Relaxed point defects in GaSiO3 (P-31m)

Each is one defect in a periodic cell, named by the atoms that it adds and removes. Nearby atoms may have rearranged, and its site needn't be the most stable one. Unless it was free, the lattice is the bulk crystal's, which may come from another functional.

One O vacancy (Ga16O47Si16), relaxed in r2SCAN:
79
Lattice="0 -8.0639 -6.083 0 -8.0639 6.083 -9.3114 0 18.2491" pbc="T T T"
O -1.489 -10.629 -0.972
O -1.697 -8.064 -0.99
O -1.489 -5.498 -0.972
Si -0.023 -13.439 0.013
Si -0.004 -10.745 -0.005
Si -2.326 -9.401 -0.013
Si -2.326 -6.727 -0.013
Si -0.004 -5.383 -0.005
Si -0.023 -2.689 0.013
O -0.825 -14.663 0.973
O -0.635 -12.087 0.979
O -0.857 -9.534 0.971
O -2.962 -8.064 0.965
O -0.857 -6.594 0.971
O -0.635 -4.041 0.979
O -0.825 -1.465 0.973
Ga -0.006 -8.064 1.835
Ga -2.332 -12.086 1.852
Ga -2.332 -4.042 1.852
Ga -2.334 -12.089 4.239
Ga -0.024 -8.064 4.229
Ga -2.334 -4.039 4.239
Ga -4.642 -8.064 4.254
O -4.03 -12.098 5.119
O -1.486 -10.626 5.114
O -3.802 -9.535 5.127
O -1.703 -8.064 5.118
O -3.802 -6.593 5.127
O -1.486 -5.502 5.114
O -4.03 -4.03 5.119
Si -4.652 -10.749 6.091
Si -2.312 -9.402 6.114
Si -2.312 -6.725 6.114
Si -4.652 -5.379 6.091
O -3.191 -13.58 7.061
O -3.176 -10.629 7.071
O -5.511 -9.539 7.064
O -2.962 -8.064 7.072
O -5.511 -6.589 7.064
O -3.176 -5.499 7.071
O -3.191 -2.548 7.061
Ga -4.664 -8.064 7.926
Ga -4.658 -8.064 10.32
O -6.133 -13.566 11.198
O -6.138 -10.625 11.187
O -3.825 -9.531 11.198
O -6.396 -8.064 11.235
O -3.825 -6.597 11.198
O -6.138 -5.503 11.187
O -6.133 -2.562 11.198
Si -6.997 -9.435 12.141
Si -6.997 -6.692 12.141
Si -4.66 -10.751 12.173
Si -4.66 -5.376 12.173
O -5.292 -12.09 13.144
O -7.834 -10.622 13.139
O -5.545 -9.515 13.15
O -5.545 -6.613 13.15
O -7.834 -5.506 13.139
O -5.292 -4.038 13.144
Ga -8.92 -8.064 13.821
Ga -6.988 -12.104 14.018
Ga -4.649 -8.064 14.024
Ga -6.988 -4.023 14.018
Ga -9.292 -8.064 16.291
Ga -6.995 -12.079 16.406
Ga -6.995 -4.048 16.406
O -8.467 -14.661 17.276
O -8.687 -12.101 17.283
O -8.465 -9.536 17.278
O -6.35 -8.064 17.28
O -8.465 -6.592 17.278
O -8.687 -4.027 17.283
O -8.467 -1.467 17.276
Si -6.992 -9.407 18.246
Si -6.992 -6.721 18.246
O -7.837 -10.625 19.226
O -7.614 -8.064 19.227
O -7.837 -5.503 19.226
